Relaxed surfaces of BiZnO3 (R3)

Miller indices refer to the conventional cell with roughly a = 5.7 Å, c = 14.5 Å. A slab's termination, or an adsorbate's site, needn't be the most stable one. Unless it was free, the lattice is the bulk crystal's, which may come from another functional.

A (0001) slab with H added as an adsorbate (4 Bi, 1 H, 12 O and 4 Zn atoms, net moment 1 μB), relaxed in HSE06+D4 with the first 11 atoms held:
21
Lattice="5.5682 0 0 -2.7841 4.8222 0 0 0 23.1699" pbc="T T F"
Zn 0 0 6.783
O 3.656 0.073 6.809
O 1.019 1.62 6.809
O 3.677 3.13 6.809
Bi 0 3.215 7.657
Bi 2.784 1.607 8.489
O -0.576 1.748 9.139
O 1.558 3.449 9.139
O -0.982 4.447 9.139
Zn 0 0 9.968
Zn 0 3.215 10.702
O 0.761 1.432 11.427
O 3.651 3.285 11.503
O 1.125 4.73 11.627
Bi 2.723 1.632 12.393
Bi 2.727 4.801 13.16
O 1.75 2.935 13.855
O 4.307 1.638 13.952
Zn -0.079 3.067 14.22
O -0.638 4.814 14.6
H 2.832 0.569 14.958

A (0001) slab (4 Bi, 12 O and 4 Zn atoms), relaxed in RPBE with the first 11 atoms held:
20
Lattice="5.7038 0 0 -2.8519 4.9396 0 0 0 23.4005" pbc="T T F"
Zn 0 0 6.756
O 3.756 0.031 6.842
O 1.001 1.671 6.842
O 3.799 3.237 6.842
Bi 0 3.293 7.774
Bi 2.852 1.647 8.494
O -0.633 1.806 9.287
O 1.605 3.488 9.287
O -0.971 4.585 9.287
Zn 0 0 10.034
Zn 0 3.293 10.867
O 3.907 0.066 11.683
O 0.956 1.523 11.683
O 3.693 3.35 11.683
Bi 2.852 1.647 12.751
Bi 0 0 13.333
O 2.159 0.125 14.129
O 4.516 1.807 14.129
O 1.881 3.007 14.129
Zn 0 3.293 14.169

A (0001) slab (4 Bi, 12 O and 4 Zn atoms), relaxed in RPBE with the first 11 atoms held:
20
Lattice="5.7038 0 0 -2.8519 4.9396 0 0 0 23.4005" pbc="T T F"
Zn 0 3.293 6.742
O 2.173 0.127 6.782
O 4.508 1.818 6.782
O 1.875 2.995 6.782
Bi 0 0 7.545
Bi 2.852 1.647 8.163
O 3.942 0.068 9.214
O 0.94 1.492 9.214
O 3.674 3.38 9.214
Zn 0 3.293 10.034
Zn 0 0 10.867
O -0.686 1.797 11.662
O 1.639 3.447 11.662
O -0.953 4.635 11.662
Bi 2.852 1.647 12.609
Bi 0 3.293 13.135
O 0.965 1.687 14.145
O -1.873 3.261 14.145
O 0.908 4.931 14.145
Zn 0 0 14.23

A (0001) slab with C added as an adsorbate (4 Bi, 1 C, 12 O and 4 Zn atoms), relaxed in RPBE with the first 11 atoms held:
21
Lattice="5.7038 0 0 -2.8519 4.9396 0 0 0 23.4005" pbc="T T F"
Zn 0 0 6.756
O 3.756 0.031 6.842
O 1.001 1.671 6.842
O 3.799 3.237 6.842
Bi 0 3.293 7.774
Bi 2.852 1.647 8.494
O -0.633 1.806 9.287
O 1.605 3.488 9.287
O -0.971 4.585 9.287
Zn 0 0 10.034
Zn 0 3.293 10.867
O -1.935 3.467 11.603
O 3.88 0.033 11.717
O 0.778 1.433 11.83
Bi 2.914 1.658 12.721
Bi -2.815 4.929 13.289
O 2.008 0.191 14.449
O -0.923 1.675 14.432
Zn -0.393 3.386 14.704
C 1.193 2.983 16.43
O 1.548 2.51 17.403

A (0001) slab with OH added as an adsorbate (4 Bi, 1 H, 13 O and 4 Zn atoms, net moment 1 μB), relaxed in r2SCAN with the first 11 atoms held:
22
Lattice="5.5682 0 0 -2.7841 4.8222 0 0 0 23.1699" pbc="T T F"
Zn 0 0 6.783
O 3.656 0.073 6.809
O 1.019 1.62 6.809
O 3.677 3.13 6.809
Bi 0 3.215 7.657
Bi 2.784 1.607 8.489
O -0.576 1.748 9.139
O 1.558 3.449 9.139
O -0.982 4.447 9.139
Zn 0 0 9.968
Zn 0 3.215 10.702
O 0.789 1.433 11.52
O -1.936 3.428 11.526
O 1.15 4.789 11.528
Bi 2.782 1.611 12.623
Bi 0 0.003 12.986
O 1.848 0.019 13.923
O 4.635 1.602 13.913
O 1.864 3.207 13.905
Zn 0.001 3.217 14.713
O 0.073 3.16 16.541
H -0.25 3.953 16.981

A (0001) slab with OH added as an adsorbate (4 Bi, 1 H, 13 O and 4 Zn atoms, net moment 0.9 μB), relaxed in r2SCAN with the first 11 atoms held:
22
Lattice="5.5682 0 0 -2.7841 4.8222 0 0 0 23.1699" pbc="T T F"
Zn 0 0 6.783
O 3.656 0.073 6.809
O 1.019 1.62 6.809
O 3.677 3.13 6.809
Bi 0 3.215 7.657
Bi 2.784 1.607 8.489
O -0.576 1.748 9.139
O 1.558 3.449 9.139
O -0.982 4.447 9.139
Zn 0 0 9.968
Zn 0 3.215 10.702
O 0.866 1.449 11.401
O 3.578 3.319 11.368
O 3.839 0.061 11.561
Bi 2.736 1.672 12.32
Bi 5.423 0.099 13.369
O 1.806 2.931 13.618
O 1.956 0.234 13.804
O -1.092 2.004 13.754
Zn 0.076 3.433 14.364
O 1.388 4.558 15.379
H 3.768 0.586 15.593

A (0001) slab with OH added as an adsorbate (4 Bi, 1 H, 13 O and 4 Zn atoms, net moment 1 μB), relaxed in r2SCAN with the first 11 atoms held:
22
Lattice="5.5682 0 0 -2.7841 4.8222 0 0 0 23.1699" pbc="T T F"
Zn 0 3.215 6.831
O 2.167 0.133 6.854
O 4.37 1.81 6.854
O 1.816 2.879 6.854
Bi 0 0 7.489
Bi 2.784 1.607 8.229
O 3.866 0.066 9.221
O 0.909 1.441 9.221
O 3.578 3.315 9.221
Zn 0 3.215 9.968
Zn 0 0 10.702
O -0.718 1.772 11.497
O 1.604 3.315 11.494
O -0.889 4.552 11.489
Bi 2.783 1.605 12.458
Bi 0 3.214 12.985
O 0.99 1.603 13.835
O 3.687 3.164 13.844
O 3.674 0.045 13.853
Zn -2.782 4.821 14.606
O 0.077 0.058 16.439
H 4.795 0.198 16.869

A (0001) slab (4 Bi, 12 O and 4 Zn atoms), relaxed in r2SCAN with the first 11 atoms held:
20
Lattice="5.5682 0 0 -2.7841 4.8222 0 0 0 23.1699" pbc="T T F"
Zn 0 0 6.783
O 3.656 0.073 6.809
O 1.019 1.62 6.809
O 3.677 3.13 6.809
Bi 0 3.215 7.657
Bi 2.784 1.607 8.489
O -0.576 1.748 9.139
O 1.558 3.449 9.139
O -0.982 4.447 9.139
Zn 0 0 9.968
Zn 0 3.215 10.702
O 0.688 1.47 11.581
O -1.854 3.493 11.582
O 1.17 4.683 11.58
Bi 2.785 1.608 12.584
Bi 0.001 0.001 13.004
O 1.805 0.014 14.038
O 4.656 1.558 14.037
O 1.893 3.253 14.036
Zn 0 3.216 14.099

A (0001) slab (4 Bi, 12 O and 4 Zn atoms), relaxed in HSE06+D4 with the first 11 atoms held:
20
Lattice="5.5682 0 0 -2.7841 4.8222 0 0 0 23.1699" pbc="T T F"
Zn 0 0 6.783
O 3.656 0.073 6.809
O 1.019 1.62 6.809
O 3.677 3.13 6.809
Bi 0 3.215 7.657
Bi 2.784 1.607 8.489
O -0.576 1.748 9.139
O 1.558 3.449 9.139
O -0.982 4.447 9.139
Zn 0 0 9.968
Zn 0 3.215 10.702
O 0.686 1.461 11.576
O -1.861 3.498 11.576
O 1.178 4.686 11.575
Bi 2.785 1.608 12.542
Bi 0.001 0.001 12.964
O 1.797 0.016 13.97
O 4.657 1.548 13.97
O 1.901 3.259 13.969
Zn 0 3.215 14.051

A (0001) slab with OH added as an adsorbate (4 Bi, 1 H, 13 O and 4 Zn atoms, net moment 1 μB), relaxed in HSE06+D4 with the first 11 atoms held:
22
Lattice="5.5682 0 0 -2.7841 4.8222 0 0 0 23.1699" pbc="T T F"
Zn 0 0 6.783
O 3.656 0.073 6.809
O 1.019 1.62 6.809
O 3.677 3.13 6.809
Bi 0 3.215 7.657
Bi 2.784 1.607 8.489
O -0.576 1.748 9.139
O 1.558 3.449 9.139
O -0.982 4.447 9.139
Zn 0 0 9.968
Zn 0 3.215 10.702
O 0.886 1.451 11.399
O 3.569 3.303 11.367
O 3.826 0.084 11.568
Bi 2.735 1.677 12.296
Bi 5.424 0.103 13.314
O 1.823 2.949 13.562
O 1.94 0.239 13.743
O -1.091 1.985 13.693
Zn 0.074 3.433 14.297
O 1.394 4.571 15.301
H 3.78 0.595 15.528

A (0001) slab with N added as an adsorbate (4 Bi, 1 N, 12 O and 4 Zn atoms, net moment 0.4 μB), relaxed in RPBE with the first 11 atoms held:
21
Lattice="5.7038 0 0 -2.8519 4.9396 0 0 0 23.4005" pbc="T T F"
Zn 0 0 6.756
O 3.756 0.031 6.842
O 1.001 1.671 6.842
O 3.799 3.237 6.842
Bi 0 3.293 7.774
Bi 2.852 1.647 8.494
O -0.633 1.806 9.287
O 1.605 3.488 9.287
O -0.971 4.585 9.287
Zn 0 0 10.034
Zn 0 3.293 10.867
O 0.275 0.002 12.069
O 0.313 4.085 12.522
Bi 2.105 0.939 12.994
Bi 2.153 4.395 13.965
O 4.191 1.411 14.222
O -1.457 4.804 14.707
Zn -0.942 2.928 15.293
O 0.943 3.025 16.292
O -0.839 2.861 17.432
N 0.411 2.966 17.471

A (0001) slab (4 Bi, 12 O and 4 Zn atoms), relaxed in RPBE with the first 11 atoms held:
20
Lattice="5.7038 0 0 -2.8519 4.9396 0 0 0 23.4005" pbc="T T F"
Zn 0 3.293 6.742
O 2.173 0.127 6.782
O 4.508 1.818 6.782
O 1.875 2.995 6.782
Bi 0 0 7.545
Bi 2.852 1.647 8.163
O 3.942 0.068 9.214
O 0.94 1.492 9.214
O 3.674 3.38 9.214
Zn 0 3.293 10.034
Zn 0 0 10.867
O -0.686 1.798 11.66
O 1.636 3.448 11.66
O -0.955 4.637 11.662
Bi 2.851 1.648 12.595
Bi -0.001 3.294 13.137
O 0.963 1.687 14.14
O -1.875 3.261 14.142
O 0.909 4.932 14.139
Zn -0.001 0 14.224

A (01-12) slab (6 Bi, 18 O and 6 Zn atoms), relaxed in r2SCAN+rVV10 with the first 10 atoms held:
30
Lattice="5.552 0 0 0 5.682 0 0 0 24.8243" pbc="T T F"
O 3.678 2.63 11.2
O 4.568 5.397 11.402
Zn 2.776 0.617 11.562
Bi 0 3.502 11.592
O 1.554 4.84 12.217
O 1.082 1.857 12.332
Zn 0 0.316 13.298
Bi 2.776 3.286 13.386
O 3.568 0.975 13.622
O 4.982 3.879 13.624
Bi 2.646 0.461 7.401
O 2.05 2.506 7.507
O 0.673 5.187 7.483
Zn 0.301 3.192 7.873
O 4.547 1.793 8.487
O 3.842 4.661 8.713
Zn 2.904 2.987 9.313
Bi 5.486 0.137 9.365
O 1.91 0.854 9.635
O 0.858 3.779 9.739
O 0.805 0.024 15.204
O 1.751 2.663 15.206
Bi 2.75 0.763 15.577
Zn 5.472 3.527 15.609
O 4.34 1.986 16.253
O 3.744 4.736 16.258
Zn 2.485 3.326 16.998
O 0.756 4.072 17.41
Bi 0.057 0.378 17.501
O 2.02 1.284 17.497

A (01-12) slab (10 Bi, 30 O and 10 Zn atoms), relaxed in r2SCAN+rVV10 with the first 20 atoms held:
50
Lattice="5.552 0 0 0 5.682 0 0 0 32.7643" pbc="T T F"
Zn 0 0.316 13.298
Bi 2.776 3.286 13.386
O 3.568 0.975 13.622
O 4.982 3.879 13.624
O 0.902 5.6 15.17
O 1.792 2.685 15.372
Zn 0 3.586 15.532
Bi 2.776 0.79 15.562
O 4.33 2.128 16.187
O 3.858 4.826 16.302
Zn 2.776 3.285 17.268
Bi 0 0.574 17.356
O 2.206 1.166 17.594
O 0.792 3.945 17.592
O 3.678 2.887 19.14
O 4.568 5.654 19.342
Zn 2.776 0.874 19.502
Bi 0 3.759 19.532
O 1.554 5.097 20.157
O 1.082 2.114 20.272
Bi 2.665 0.413 7.335
O 0.705 5.107 7.434
O 2.001 2.43 7.466
Zn 0.261 3.127 7.855
O 4.513 1.723 8.442
O 3.858 4.568 8.617
Bi 5.489 0.07 9.289
Zn 2.871 2.943 9.257
O 1.908 0.798 9.598
O 0.848 3.698 9.748
O 3.637 2.608 11.188
O 4.625 5.489 11.239
Zn 2.699 0.61 11.479
Bi 5.547 3.441 11.625
O 1.53 4.838 12.238
O 1.098 1.834 12.38
Zn 5.525 0.591 21.314
Bi 2.79 3.535 21.298
O 3.542 1.246 21.553
O 4.988 4.134 21.585
O 1.77 2.951 23.141
O 0.799 0.306 23.162
Bi 2.747 1.04 23.522
Zn 5.471 3.792 23.551
O 4.353 2.242 24.198
O 3.741 5.018 24.222
Zn 2.476 3.61 24.942
O 2.012 1.573 25.435
O 0.744 4.346 25.35
Bi 0.047 0.655 25.454
